Relaxed structures from a DFT study of K on Ge's site in GeSi3 (P-4m2)

They can include metastable forms and reference structures, such as a clean host or a free molecule. Learned potentials proposed many of the starting structures, and made any amorphous part.

A periodic cell (Ge11KSi36, charge -3), relaxed in r2SCAN:
48
Lattice="-3.8855 -7.7711 -5.4926 3.8855 -7.7711 5.4926 -7.7711 3.8855 5.4926" pbc="T T T"
Si -2.06 -9.785 -2.725
Si -5.936 -5.974 -2.732
Si -1.925 -5.804 -2.663
Si -5.8 -3.989 -1.452
Si -1.999 -11.738 -1.435
Si -5.873 -7.885 -1.39
Si -1.968 -7.806 -1.431
Si -1.944 -3.866 -1.362
Ge -0.061 -11.621 -0.024
Ge -3.897 -7.804 -0.021
Ge -0.043 -7.724 -0.006
Ge -3.901 -3.925 0.024
Ge -7.69 -3.93 0.054
Ge -0.044 -3.759 0.085
Si -3.918 -9.775 1.373
Si -0.043 -9.696 1.369
Si -7.871 -5.871 1.439
Si -3.939 -5.875 1.399
Si -0.053 -5.779 1.376
Si -7.817 -1.964 1.401
Si -3.915 -1.971 1.406
Si -0.08 -1.776 1.406
Si -0.088 -12.63 2.165
Si -1.979 -9.794 2.731
Si -5.873 -9.692 2.664
Si 1.876 -9.739 2.729
Si -5.894 -5.857 2.742
Si -1.99 -5.913 2.744
Si -5.871 -1.949 2.749
Si 1.855 -5.946 2.759
Si -1.968 -2.041 2.767
Si -4.853 -11.688 3.355
Si -1.938 -7.861 4.063
Si 2.096 -7.872 4.106
Si -5.873 -7.8 4.073
Si -1.998 -3.979 4.083
Si -5.879 -3.905 4.067
Si -5.904 -0.014 4.114
Ge 0.065 -7.876 5.396
K -6.957 -10.85 5.531
Ge -3.901 -7.815 5.462
Ge -0.045 -3.965 5.489
Ge -3.937 -3.939 5.492
Ge -3.948 -0.028 5.503
Si -0.048 -5.953 6.826
Si -3.955 -5.888 6.884
Si -3.983 -1.979 6.884
Si -1.972 -5.921 8.181

A periodic cell (Ge11KSi36, charge -1), relaxed in r2SCAN:
48
Lattice="-3.8855 -7.7711 -5.4926 3.8855 -7.7711 5.4926 -7.7711 3.8855 5.4926" pbc="T T T"
Si -5.875 -5.77 -2.75
Si -1.917 -9.657 -2.659
Si -2.011 -5.731 -2.736
Si -1.988 -11.645 -1.403
Si -5.863 -7.699 -1.4
Si -1.959 -7.672 -1.41
Si -5.867 -3.824 -1.41
Si -1.997 -3.801 -1.399
Ge -0.062 -11.716 0.034
Ge -0.025 -7.778 -0.002
Ge -3.898 -7.745 -0.027
K -10.838 -4.633 -0.036
Ge -3.917 -3.876 0.004
Ge -0.062 -3.92 -0.013
Ge -7.734 -3.815 0.056
Si -0.073 -13.662 1.423
Si -3.926 -9.693 1.394
Si -0.023 -9.732 1.379
Si -7.814 -5.801 1.405
Si -3.936 -5.82 1.39
Si -0.056 -5.837 1.404
Si -7.841 -1.87 1.426
Si -3.937 -1.916 1.35
Si -0.052 -2.714 2.05
Si -1.969 -9.663 2.73
Si -5.886 -9.585 2.699
Si -2.002 -5.801 2.745
Si -5.867 -1.884 2.739
Si 1.894 -9.636 2.755
Si -5.874 -5.783 2.758
Si 1.868 -5.803 2.752
Si -2.073 -1.891 2.805
Si -4.916 -11.579 3.385
Si -5.892 -7.719 4.114
Si -1.952 -7.74 4.071
Si 2.061 -7.7 4.108
Si -2.012 -3.86 4.104
Si -5.861 -3.833 4.079
Si -5.859 0.054 4.087
Ge 0.051 -7.779 5.4
Ge -3.906 -7.74 5.474
Ge -3.941 -3.87 5.522
Ge -0.049 -3.885 5.5
Ge -3.921 0.03 5.498
Si -0.002 -5.874 6.832
Si -3.948 -5.818 6.894
Si -3.965 -1.91 6.893
Si -1.935 -5.844 8.136

A periodic cell (Ge11KSi36, charge -1, atomic moments summing to 0.9 μB), relaxed in r2SCAN:
48
Lattice="-3.8855 -7.7711 -5.4926 3.8855 -7.7711 5.4926 -7.7711 3.8855 5.4926" pbc="T T T"
K -3.851 -7.779 -4.431
Si -5.884 -5.777 -2.702
Si -1.969 -11.703 -1.461
Si -5.832 -7.764 -1.431
Si -1.92 -7.757 -1.429
Si -5.92 -3.848 -1.38
Si -1.991 -3.832 -1.424
Ge -7.928 -3.861 -0.053
Ge -3.873 -7.764 -0.039
Ge -3.927 -3.884 -0.008
Si 0.004 -9.803 1.311
Si -3.875 -9.716 1.344
Si -7.79 -5.817 1.335
Si 0.004 -5.754 1.314
Si -7.788 -1.925 1.335
Si -3.872 -1.92 1.344
Si -3.882 -5.83 1.375
Si 0.036 -12.659 2.025
Si 0.028 -2.897 2.061
Si -5.832 -9.719 2.642
Si -1.927 -9.738 2.687
Si -5.841 -5.819 2.686
Si -1.918 -5.824 2.695
Si -5.829 -1.933 2.672
Si -9.623 -5.85 2.802
Si -2.005 -1.982 2.791
Si -9.612 -1.887 2.804
Si -5.989 -11.657 3.949
Si -5.812 -7.79 3.986
Si -1.874 -7.785 4.009
Si 2.14 -7.783 3.955
Si -5.838 -3.878 4.024
Si -5.837 0.029 3.987
Si -1.976 -3.924 4.095
Ge -7.762 -7.871 5.359
Ge -3.859 -7.782 5.389
Ge 0.141 -7.777 5.374
Ge -3.921 0.007 5.43
Ge -7.778 0.105 5.383
Ge -7.749 -3.885 5.475
Ge -3.927 -3.92 5.476
Ge 0.001 -3.89 5.457
Si -3.905 -5.881 6.826
Si 0.031 -5.844 6.814
Si -3.906 -1.935 6.816
Si -1.93 -5.823 8.13
Si -5.844 -5.843 8.156
Si -5.841 -1.953 8.158

A periodic cell (Ge11KSi36, charge +1), relaxed in r2SCAN:
48
Lattice="-3.8855 -7.7711 -5.4926 3.8855 -7.7711 5.4926 -7.7711 3.8855 5.4926" pbc="T T T"
K -3.887 -7.685 -4.338
Si -5.879 -5.735 -2.673
Si -1.899 -11.719 -1.376
Si -5.81 -7.758 -1.44
Si -1.936 -7.762 -1.405
Si -2.026 -3.843 -1.388
Si -6.033 -3.834 -1.332
Ge -3.861 -11.667 -0.017
Ge -3.884 -7.767 -0.017
Ge -8.098 -3.869 -0.022
Ge -3.987 -3.884 0.007
Si -7.838 -5.841 1.33
Si -7.823 -1.921 1.329
Si 0.02 -9.817 1.384
Si -3.871 -9.725 1.359
Si -3.892 -5.829 1.383
Si 0.015 -5.751 1.379
Si -3.862 -1.937 1.356
Si 0.01 -2.764 1.905
Si 0.037 -12.623 2.035
Si -5.87 -9.711 2.603
Si -5.85 -1.951 2.647
Si -1.934 -9.748 2.716
Si -5.866 -5.818 2.663
Si -1.925 -5.823 2.714
Si -9.649 -5.897 2.833
Si -2 -2.002 2.798
Si -9.62 -1.874 2.829
Si -6.171 -11.671 3.874
Si -5.768 -7.788 3.949
Si 2.31 -7.784 3.874
Si -1.79 -7.789 4.005
Si -5.851 -3.885 4.013
Si -5.847 0.003 3.959
Si -1.956 -3.936 4.121
Ge -3.805 -7.811 5.346
Ge -7.669 -7.876 5.371
Ge 0.267 -7.78 5.409
Ge -3.923 0.02 5.378
Ge -7.779 0.068 5.355
Ge -7.741 -3.885 5.503
Ge -3.938 -3.917 5.453
Si -3.896 -5.908 6.756
Si 0.059 -5.835 6.838
Si -3.905 -1.913 6.752
Si -5.776 -5.881 8.149
Si -1.97 -5.858 8.094
Si -5.775 -1.912 8.159

A periodic cell (Ge11KSi36, charge -2, atomic moments summing to 0.4 μB), relaxed in r2SCAN:
48
Lattice="-3.8855 -7.7711 -5.4926 3.8855 -7.7711 5.4926 -7.7711 3.8855 5.4926" pbc="T T T"
K -3.845 -7.781 -4.433
Si -5.909 -5.859 -2.717
Si -2.026 -11.668 -1.512
Si -5.824 -3.885 -1.47
Si -5.845 -7.807 -1.419
Si -1.907 -7.723 -1.438
Si -1.981 -3.816 -1.435
Ge -7.849 -3.858 -0.098
Ge -3.867 -7.776 -0.045
Ge -3.901 -3.896 -0.01
Si -3.88 -9.725 1.347
Si 0.005 -9.75 1.26
Si -7.76 -5.795 1.322
Si 0.004 -5.75 1.285
Si -7.784 -1.938 1.33
Si -3.86 -1.931 1.347
Si -3.88 -5.843 1.377
Si -0.018 -12.608 2.111
Si 0.096 -2.936 2.136
Si -5.834 -9.713 2.657
Si -1.909 -9.738 2.659
Si -5.833 -5.827 2.695
Si -1.912 -5.842 2.685
Si -5.82 -1.921 2.667
Si -9.585 -5.79 2.788
Si -1.981 -2.013 2.796
Si -9.629 -1.869 2.786
Si -5.948 -11.653 3.97
Si -5.851 -7.79 4.016
Si -1.894 -7.798 4.006
Si 2.126 -7.77 3.976
Si -5.831 -3.87 4.011
Si -5.842 0.032 4.004
Si -1.988 -3.949 4.098
Ge -7.82 -7.86 5.392
Ge -3.878 -7.783 5.399
Ge 0.115 -7.792 5.372
Ge -7.744 -3.856 5.444
Ge -3.923 0.003 5.449
Ge -7.781 0.123 5.41
Ge -3.933 -3.923 5.481
Ge -0.015 -3.904 5.465
Si -3.924 -5.877 6.843
Si 0.005 -5.867 6.817
Si -3.915 -1.942 6.835
Si -1.94 -5.821 8.142
Si -5.875 -5.819 8.152
Si -5.862 -1.952 8.16

A periodic cell (Ge11KSi36, atomic moments summing to 0.4 μB), relaxed in r2SCAN:
48
Lattice="-3.8855 -7.7711 -5.4926 3.8855 -7.7711 5.4926 -7.7711 3.8855 5.4926" pbc="T T T"
Si -2.006 -5.772 -2.763
Si -1.918 -9.697 -2.659
Si -5.867 -5.791 -2.748
Si -1.976 -11.664 -1.389
Si -5.852 -7.71 -1.389
Si -1.949 -7.702 -1.421
Si -5.803 -3.849 -1.413
Si -1.981 -3.829 -1.409
Ge -0.055 -11.69 0.033
Ge -0.024 -7.788 0.005
Ge -3.881 -7.733 -0.028
K -10.876 -4.59 0
Ge -3.884 -3.87 0.013
Ge -0.051 -3.919 -0.014
Ge -7.709 -3.823 0.01
Si -0.079 -13.606 1.41
Si -3.91 -9.669 1.387
Si -0.006 -9.723 1.405
Si -7.814 -5.801 1.387
Si -3.923 -5.813 1.394
Si -0.038 -5.85 1.397
Si -7.828 -1.878 1.399
Si -3.929 -1.908 1.358
Si -0.075 -2.661 2.002
Si -1.958 -9.677 2.739
Si -5.886 -9.567 2.678
Si -5.872 -5.778 2.745
Si -1.984 -5.808 2.744
Si -5.867 -1.897 2.73
Si 1.913 -9.639 2.783
Si 1.878 -5.822 2.756
Si -2.083 -1.9 2.822
Si -5.061 -11.572 3.445
Si -5.895 -7.711 4.109
Si -1.967 -7.744 4.082
Si 2.018 -7.7 4.136
Si -2.014 -3.873 4.109
Si -5.867 -3.838 4.08
Si -5.86 0.045 4.083
Ge 0.026 -7.762 5.418
Ge -3.925 -7.736 5.472
Ge -3.946 -3.873 5.518
Ge -0.048 -3.86 5.496
Ge -3.922 0.029 5.49
Si -0.003 -5.843 6.837
Si -3.954 -5.814 6.894
Si -3.969 -1.912 6.883
Si -1.946 -5.852 8.133

A periodic cell (Ge11KSi36, atomic moments summing to 1.2 μB), relaxed in r2SCAN:
48
Lattice="-3.8855 -7.7711 -5.4926 3.8855 -7.7711 5.4926 -7.7711 3.8855 5.4926" pbc="T T T"
Si -2.013 -5.775 -2.766
Si -1.928 -9.718 -2.652
Si -5.864 -5.766 -2.737
Si -1.941 -11.662 -1.354
Si -5.852 -7.7 -1.402
Si -1.955 -7.708 -1.425
Si -5.839 -3.834 -1.393
Si -1.988 -3.842 -1.414
Ge -0.043 -3.908 -0.061
Ge -3.924 -11.614 0.001
Ge -0.026 -7.778 0.003
Ge -7.79 -7.748 0.005
Ge -3.884 -7.701 -0.036
Ge -3.898 -3.849 0.009
Ge -0.021 -11.698 0.051
Ge -7.734 -3.836 0.063
Si -0.079 -13.617 1.41
Si -0.021 -9.718 1.399
Si -3.895 -9.635 1.351
Si -7.813 -5.82 1.413
Si -3.919 -5.79 1.396
Si -0.035 -5.819 1.393
Si -7.833 -1.871 1.408
Si -3.939 -1.895 1.368
Si -0.085 -2.745 2.011
Si -1.969 -9.674 2.737
Si -5.846 -9.593 2.668
Si -1.977 -5.788 2.745
Si 1.899 -5.787 2.742
Si -5.873 -1.907 2.735
Si 1.912 -9.669 2.759
Si -5.865 -5.798 2.756
Si -2.08 -1.891 2.804
Si -5.039 -11.604 3.482
Si -5.87 -7.738 4.11
Si -1.959 -7.734 4.067
Si 1.924 -7.707 4.058
Si -5.864 -3.851 4.085
Si -2.004 -3.856 4.106
Si -5.833 0.029 4.079
Ge 0.012 -7.741 5.443
Ge -3.903 -7.737 5.469
Ge -3.937 -3.876 5.513
K -7.083 3.174 5.489
Si -3.944 -5.815 6.889
Si -0.003 -5.81 6.856
Si -3.942 -1.922 6.885
Si -1.951 -5.866 8.144

A periodic cell (Ge11KSi36, charge +1), relaxed in r2SCAN:
48
Lattice="-3.8855 -7.7711 -5.4926 3.8855 -7.7711 5.4926 -7.7711 3.8855 5.4926" pbc="T T T"
K -3.886 -7.634 -4.312
Si -5.897 -5.725 -2.651
Si -1.895 -9.785 -2.644
Si -1.909 -11.722 -1.357
Si -5.831 -7.753 -1.427
Si -1.958 -7.764 -1.388
Si -2.044 -3.84 -1.373
Si -6.056 -3.825 -1.313
Ge -3.908 -7.766 0.001
Ge 0.012 -7.779 0.016
Ge -8.121 -3.872 -0.007
Ge -4.006 -3.88 0.024
Si -7.856 -5.845 1.344
Si -7.844 -1.923 1.346
Si 0.007 -9.816 1.402
Si -3.884 -9.728 1.371
Si -3.911 -5.826 1.398
Si -0.001 -5.781 1.392
Si -3.877 -1.932 1.37
Si -0.006 -2.709 1.882
Si 0.022 -12.59 2.079
Si -5.885 -9.713 2.614
Si -1.949 -9.742 2.731
Si -5.883 -5.821 2.678
Si -1.941 -5.826 2.726
Si -5.866 -1.953 2.658
Si -2.014 -1.998 2.811
Si -9.637 -1.872 2.85
Si -6.211 -11.673 3.888
Si 2.321 -7.78 3.89
Si -5.788 -7.792 3.962
Si -1.803 -7.788 4.025
Si -5.865 -3.887 4.025
Si -5.873 -0.001 3.974
Si -1.962 -3.938 4.132
Ge -7.681 -7.877 5.394
Ge -3.824 -7.815 5.359
Ge 0.26 -7.777 5.423
Ge -7.799 0.037 5.383
Ge -3.946 0.02 5.388
Ge -3.948 -3.912 5.46
Ge 0.015 -3.903 5.493
Si -3.915 -5.908 6.761
Si -3.919 -1.91 6.763
Si 0.041 -5.838 6.861
Si -1.996 -5.862 8.107
Si -5.787 -5.875 8.165
Si -5.789 -1.911 8.171

A periodic cell (Ge11KSi36, atomic moments summing to 0.5 μB), relaxed in r2SCAN:
48
Lattice="-3.8855 -7.7711 -5.4926 3.8855 -7.7711 5.4926 -7.7711 3.8855 5.4926" pbc="T T T"
K -3.853 -7.674 -4.385
Si -1.891 -9.762 -2.666
Si -5.902 -5.734 -2.676
Si -1.959 -11.711 -1.396
Si -5.824 -7.746 -1.421
Si -1.952 -7.747 -1.409
Si -1.995 -3.816 -1.377
Si -5.966 -3.824 -1.328
Ge -3.888 -7.752 -0.01
Ge 0.001 -7.772 0.026
Ge -7.986 -3.854 -0.019
Ge -3.948 -3.869 0.012
Si -0.009 -9.825 1.398
Si -3.891 -9.703 1.369
Si -7.823 -5.819 1.351
Si -3.904 -5.813 1.395
Si -0.01 -5.751 1.387
Si -7.82 -1.91 1.357
Si -3.896 -1.915 1.362
Si -0.011 -2.739 1.916
Si 0.004 -12.62 2.018
Si -5.851 -9.72 2.658
Si -1.961 -9.723 2.733
Si -5.868 -5.808 2.698
Si -1.952 -5.808 2.734
Si -5.858 -1.932 2.687
Si -2.023 -1.976 2.801
Si -9.646 -1.85 2.829
Si -6.044 -11.654 3.971
Si -5.797 -7.779 3.986
Si -1.88 -7.769 4.043
Si 2.159 -7.773 4.002
Si -5.865 -3.871 4.048
Si -5.831 0.024 3.996
Si -1.99 -3.911 4.132
Ge -7.733 -7.864 5.357
Ge -3.866 -7.772 5.411
Ge 0.14 -7.763 5.404
Ge -3.92 0.012 5.436
Ge -7.771 0.068 5.378
Ge -3.951 -3.902 5.493
Ge -0.01 -3.88 5.49
Si -3.913 -5.871 6.835
Si 0.015 -5.835 6.843
Si -3.919 -1.922 6.832
Si -5.828 -5.826 8.195
Si -1.954 -5.815 8.152
Si -5.835 -1.946 8.201

A periodic cell (Ge11KSi36, charge -1, atomic moments summing to 0.8 μB), relaxed in r2SCAN:
48
Lattice="-3.8855 -7.7711 -5.4926 3.8855 -7.7711 5.4926 -7.7711 3.8855 5.4926" pbc="T T T"
Si -5.742 -5.83 -2.794
Si -1.916 -11.692 -1.43
Si -5.776 -7.753 -1.426
Si -1.898 -7.76 -1.435
Si -5.803 -3.893 -1.435
Si -1.938 -3.881 -1.445
K -0.837 -0.666 -0.134
Ge -3.857 -11.663 -0.02
Ge -7.726 -7.771 -0.026
Ge -3.827 -7.77 -0.021
Ge -7.754 -3.868 -0.038
Ge -3.858 -3.889 -0.022
Si 0.004 -9.786 1.337
Si 0.037 -5.859 1.347
Si 0.111 -13.646 1.363
Si -3.847 -9.714 1.37
Si -7.723 -5.818 1.353
Si -3.843 -5.828 1.378
Si -7.728 -1.927 1.373
Si -3.864 -1.946 1.378
Si 0.049 -2.706 1.91
Si -5.77 -9.704 2.723
Si -1.907 -9.732 2.721
Si -5.793 -5.812 2.718
Si -1.896 -5.838 2.725
Si -9.652 -1.938 2.73
Si -5.793 -1.911 2.724
Si -9.601 -5.844 2.777
Si -1.974 -1.972 2.807
Si 0.894 -7.771 3.284
Si -5.826 -7.759 4.05
Si -5.804 -3.866 4.046
Si -5.765 0.05 4.032
Si -5.856 -11.572 4.128
Si -1.957 -7.783 4.059
Si -1.951 -3.923 4.112
Ge -7.76 -7.87 5.448
Ge -7.742 -0.051 5.379
Ge -3.9 -7.762 5.461
Ge -0.071 -7.757 5.508
Ge -7.731 -3.931 5.457
Ge -3.894 -3.905 5.505
Si -3.859 -5.844 6.892
Si 0.034 -5.81 6.9
Si -3.837 -1.939 6.871
Si -5.846 -5.903 8.135
Si -5.799 -1.893 8.15
Si -1.903 -5.741 8.247

A periodic cell (Ge11KSi36, charge -2, atomic moments summing to 0.4 μB), relaxed in r2SCAN:
48
Lattice="-3.8855 -7.7711 -5.4926 3.8855 -7.7711 5.4926 -7.7711 3.8855 5.4926" pbc="T T T"
Si -5.741 -5.77 -2.757
Si -1.962 -11.618 -1.446
Si -5.798 -7.688 -1.385
Si -1.897 -7.718 -1.401
Si -5.803 -3.834 -1.399
Si -1.935 -3.845 -1.411
Ge -0.031 -11.706 -0.035
Ge -3.86 -11.613 0.017
Ge -7.744 -7.708 0.02
Ge -3.836 -7.724 0.014
Ge -7.765 -3.817 -0.018
Ge -3.857 -3.839 0.02
K -0.833 -0.704 0.039
Si 0.108 -13.586 1.381
Si -3.852 -9.671 1.415
Si 0.013 -9.746 1.374
Si -3.844 -5.785 1.42
Si 0.039 -5.769 1.359
Si -7.747 -5.749 1.401
Si -7.738 -1.885 1.407
Si -3.874 -1.892 1.426
Si 0.007 -2.911 2.124
Si -5.779 -9.655 2.77
Si -1.9 -9.678 2.757
Si -9.655 -5.764 2.777
Si -1.878 -5.783 2.753
Si -5.802 -5.75 2.756
Si -9.662 -1.899 2.767
Si -5.804 -1.863 2.761
Si -1.987 -1.902 2.854
Si 0.919 -7.723 3.339
Si -5.84 -7.7 4.091
Si -1.957 -7.725 4.087
Si -1.932 -3.863 4.125
Si -5.804 -3.813 4.095
Si -5.777 0.108 4.059
Si -5.919 -11.507 4.204
Ge -7.744 0.03 5.409
Ge -3.906 -7.71 5.5
Ge -0.076 -7.705 5.549
Ge -7.73 -3.88 5.509
Ge -3.875 -3.866 5.536
Si -3.867 -5.794 6.94
Si 0.027 -5.75 6.944
Si -3.839 -1.896 6.9
Si -5.846 -5.86 8.198
Si -5.805 -1.844 8.172
Si -1.908 -5.672 8.294

A periodic cell (Ge23KSi72, charge -2, atomic moments summing to 0.5 μB), relaxed in r2SCAN:
96
Lattice="7.7711 0 -10.9852 3.8855 11.6566 -5.4926 7.7711 3.8855 10.9852" pbc="T T T"
K 11.638 11.654 -15.36
Si 9.699 11.647 -12.382
Si 13.625 11.674 -12.364
Si 9.653 7.747 -12.33
Ge 11.634 7.771 -10.978
Ge 7.767 11.653 -10.967
Ge 11.656 11.659 -10.982
Ge 7.728 7.768 -10.925
Si 7.748 5.794 -9.584
Si 11.645 5.839 -9.567
Si 7.764 9.728 -9.575
Si 11.652 9.716 -9.572
Si 15.554 13.613 -9.576
Si 7.772 2.937 -8.871
Si 9.791 1.977 -8.172
Si 9.692 5.827 -8.244
Si 9.705 9.728 -8.241
Si 13.601 9.721 -8.242
Si 13.608 13.6 -8.236
Si 5.794 3.895 -6.855
Si 9.722 3.915 -6.869
Si 5.835 7.786 -6.935
Si 9.703 7.778 -6.905
Si 13.587 7.778 -6.902
Si 5.654 11.659 -6.917
Si 9.681 11.668 -6.892
Si 13.594 11.662 -6.887
Ge 7.673 11.668 -5.554
Ge 7.767 3.887 -5.484
Ge 11.662 3.916 -5.459
Ge 7.761 7.77 -5.497
Ge 11.645 7.778 -5.497
Ge 11.635 11.664 -5.494
Ge 15.547 11.658 -5.491
Ge 3.86 3.895 -5.44
Si 3.874 1.941 -4.086
Si 7.772 1.952 -4.076
Si 7.77 5.83 -4.074
Si 3.87 5.863 -4.092
Si 11.669 5.856 -4.071
Si 7.791 9.745 -4.121
Si 11.664 9.724 -4.089
Si 15.55 9.713 -4.087
Si 11.657 13.611 -4.087
Si 15.556 13.625 -4.111
Si 3.936 8.724 -3.354
Si 5.814 5.826 -2.756
Si 13.613 5.823 -2.759
Si 9.718 9.716 -2.757
Si 13.611 13.603 -2.763
Si 5.819 1.942 -2.748
Si 1.95 5.841 -2.746
Si 9.718 5.836 -2.739
Si 5.94 9.727 -2.693
Si 13.605 9.716 -2.748
Si 17.426 13.546 -2.678
Si 1.952 3.875 -1.444
Si 5.831 3.892 -1.405
Si 9.745 3.893 -1.396
Si 13.763 3.893 -1.445
Si 5.79 7.771 -1.42
Si 9.696 7.78 -1.391
Si 13.595 7.765 -1.421
Si 9.703 11.661 -1.413
Si 13.609 11.669 -1.406
Ge 11.76 3.891 -0.062
Ge 15.548 7.772 -0.065
Ge 3.878 3.896 -0.006
Ge 7.784 3.891 -0.004
Ge 7.745 7.743 0.014
Ge 11.655 7.78 -0.008
Ge 7.784 11.654 0.021
Ge 11.652 11.656 -0.026
Si 3.885 1.938 1.383
Si 7.782 5.822 1.428
Si 11.657 5.82 1.38
Si 7.781 9.699 1.413
Si 11.655 9.728 1.403
Si 11.655 13.592 1.385
Si 5.82 1.946 2.731
Si 5.826 5.821 2.748
Si 9.727 5.814 2.749
Si 13.593 9.696 2.747
Si 9.719 13.616 2.733
Si 13.596 13.63 2.73
Si 13.525 5.851 2.807
Si 9.717 9.719 2.753
Si 5.814 3.887 4.096
Si 9.725 3.881 4.096
Si 9.73 7.77 4.09
Si 9.713 11.681 4.079
Ge 11.668 11.663 5.44
Ge 7.768 3.885 5.481
Ge 7.771 7.783 5.465
Si 7.772 5.851 6.87
Si 9.706 5.8 8.219

A periodic cell (Ge23KSi72, charge -1, atomic moments summing to 0.9 μB), relaxed in r2SCAN:
96
Lattice="7.7711 0 -10.9852 3.8855 11.6566 -5.4926 7.7711 3.8855 10.9852" pbc="T T T"
K 11.646 11.648 -15.377
Si 9.705 5.842 -13.721
Si 13.606 11.648 -12.367
Si 9.704 11.662 -12.371
Si 9.672 7.747 -12.33
Ge 11.643 7.768 -10.963
Ge 7.765 11.651 -10.971
Ge 11.653 11.656 -10.971
Ge 7.74 7.756 -10.931
Si 7.755 5.788 -9.569
Si 11.651 5.825 -9.565
Si 7.758 9.715 -9.58
Si 11.641 9.712 -9.565
Si 15.542 13.599 -9.577
Si 7.779 2.865 -8.956
Si 9.788 1.973 -8.163
Si 5.818 5.811 -8.226
Si 9.704 5.817 -8.231
Si 9.69 9.719 -8.229
Si 13.592 9.716 -8.235
Si 13.603 13.6 -8.228
Si 5.844 7.782 -6.929
Si 9.704 7.768 -6.899
Si 13.59 7.771 -6.899
Si 5.651 11.653 -6.935
Si 9.667 11.655 -6.878
Si 13.592 11.656 -6.886
Si 5.774 3.912 -6.827
Si 9.728 3.906 -6.845
Ge 7.757 3.885 -5.473
Ge 7.762 7.761 -5.489
Ge 11.646 7.773 -5.496
Ge 7.651 11.652 -5.545
Ge 11.632 11.654 -5.491
Ge 15.543 11.656 -5.487
Ge 3.848 3.892 -5.427
Ge 11.671 3.909 -5.449
Si 3.88 1.932 -4.084
Si 7.764 1.943 -4.069
Si 7.77 5.823 -4.067
Si 3.869 5.865 -4.078
Si 11.67 5.851 -4.071
Si 7.758 9.722 -4.11
Si 11.65 9.712 -4.088
Si 15.545 9.702 -4.094
Si 11.654 13.595 -4.085
Si 15.547 13.615 -4.107
Si 3.88 8.777 -3.45
Si 13.612 5.821 -2.759
Si 9.698 9.707 -2.754
Si 13.601 9.712 -2.755
Si 13.606 13.597 -2.753
Si 5.814 1.937 -2.731
Si 5.82 5.839 -2.736
Si 9.723 5.829 -2.734
Si 5.894 9.668 -2.67
Si 17.413 13.562 -2.671
Si 13.769 3.889 -1.451
Si 1.967 3.87 -1.442
Si 5.836 3.889 -1.401
Si 9.756 3.886 -1.387
Si 9.71 7.769 -1.39
Si 13.588 7.762 -1.427
Si 9.703 11.649 -1.415
Si 13.609 11.652 -1.407
Si 5.847 7.744 -1.341
Ge 11.773 3.886 -0.053
Ge 15.552 7.799 -0.087
Ge 3.884 3.887 0.002
Ge 7.79 3.88 0.002
Ge 11.663 7.773 0.003
Ge 7.778 11.652 0.013
Ge 11.655 11.651 -0.024
Ge 7.793 7.74 0.054
Si 3.878 1.924 1.381
Si 7.789 5.799 1.436
Si 11.663 5.813 1.384
Si 7.773 9.706 1.418
Si 11.66 9.72 1.4
Si 11.654 13.581 1.382
Si 5.815 1.94 2.74
Si 9.72 9.714 2.747
Si 9.715 13.619 2.726
Si 13.589 13.618 2.731
Si 5.828 5.818 2.755
Si 9.735 5.816 2.756
Si 13.53 5.877 2.822
Si 5.821 3.88 4.098
Si 9.723 3.876 4.09
Si 9.726 7.77 4.091
Si 9.691 11.673 4.06
Ge 11.654 11.631 5.407
Ge 7.774 3.88 5.487
Ge 7.771 7.771 5.471
Si 7.773 5.839 6.874
Si 9.71 5.801 8.222

A periodic cell (Ge23KSi72, charge +1), relaxed in r2SCAN:
96
Lattice="7.7711 0 -10.9852 3.8855 11.6566 -5.4926 7.7711 3.8855 10.9852" pbc="T T T"
K 11.644 11.731 -15.335
Si 9.716 11.671 -12.363
Si 13.578 11.652 -12.359
Si 9.682 7.73 -12.313
Ge 11.64 7.759 -10.94
Ge 11.645 11.656 -10.949
Si 7.766 5.771 -9.551
Si 11.65 5.813 -9.556
Si 7.751 9.714 -9.577
Si 11.623 9.712 -9.556
Si 15.537 13.592 -9.582
Si 7.769 2.874 -8.982
Si 9.712 5.812 -8.213
Si 9.67 9.716 -8.217
Si 13.579 9.714 -8.243
Si 13.608 13.592 -8.224
Si 9.768 2.001 -8.139
Si 5.54 11.638 -7.033
Si 5.845 7.762 -6.919
Si 9.702 7.764 -6.891
Si 13.583 7.77 -6.915
Si 9.585 11.649 -6.872
Si 13.551 11.648 -6.892
Si 5.775 3.929 -6.798
Si 9.729 3.921 -6.806
Ge 7.762 7.747 -5.485
Ge 11.652 7.767 -5.498
Ge 7.528 11.644 -5.517
Ge 15.514 11.645 -5.5
Ge 11.579 11.651 -5.495
Ge 7.753 3.886 -5.447
Ge 11.686 3.902 -5.443
Si 3.877 1.919 -4.08
Si 7.757 1.94 -4.052
Si 3.87 5.837 -4.055
Si 7.771 5.822 -4.052
Si 11.67 5.841 -4.073
Si 7.717 9.698 -4.109
Si 11.632 9.708 -4.102
Si 15.54 9.697 -4.112
Si 11.648 13.587 -4.094
Si 15.555 13.597 -4.121
Si 3.848 8.913 -3.573
Si 13.645 5.85 -2.79
Si 9.679 9.703 -2.771
Si 13.594 9.711 -2.78
Si 9.688 13.586 -2.77
Si 13.608 13.592 -2.77
Si 5.801 1.928 -2.719
Si 5.827 5.827 -2.717
Si 9.735 5.826 -2.728
Si 5.861 9.643 -2.651
Si 17.463 9.723 -2.736
Si 17.401 13.558 -2.662
Si 13.866 3.877 -1.549
Si 1.98 3.872 -1.439
Si 5.86 3.876 -1.39
Si 9.82 3.88 -1.395
Si 9.708 7.77 -1.401
Si 13.585 7.775 -1.437
Si 9.692 11.639 -1.438
Si 13.619 11.642 -1.432
Si 5.845 7.719 -1.308
Ge 15.553 7.801 -0.105
Ge 11.655 11.619 -0.073
Ge 3.899 3.886 0.004
Ge 7.836 3.874 0.003
Ge 11.877 3.88 -0.041
Ge 11.663 7.774 -0.012
Ge 7.776 11.645 -0.001
Ge 15.529 15.53 0.004
Ge 7.802 7.739 0.051
Ge 15.503 11.635 0.052
Si 11.651 13.544 1.316
Si 3.841 1.932 1.385
Si 7.794 5.796 1.428
Si 11.688 5.822 1.373
Si 7.76 9.704 1.407
Si 11.659 9.716 1.382
Si 5.832 5.813 2.749
Si 9.748 5.805 2.738
Si 9.716 9.708 2.721
Si 9.746 13.569 2.693
Si 13.548 13.569 2.7
Si 13.529 5.903 2.838
Si 13.579 9.69 2.755
Si 5.813 3.87 4.08
Si 9.723 3.868 4.074
Si 9.732 7.768 4.062
Si 9.671 11.646 4.058
Ge 7.774 7.787 5.428
Ge 11.641 11.589 5.401
Ge 7.769 3.87 5.461
Ge 11.601 7.767 5.558
Si 7.773 5.855 6.812
Si 9.675 5.825 8.191
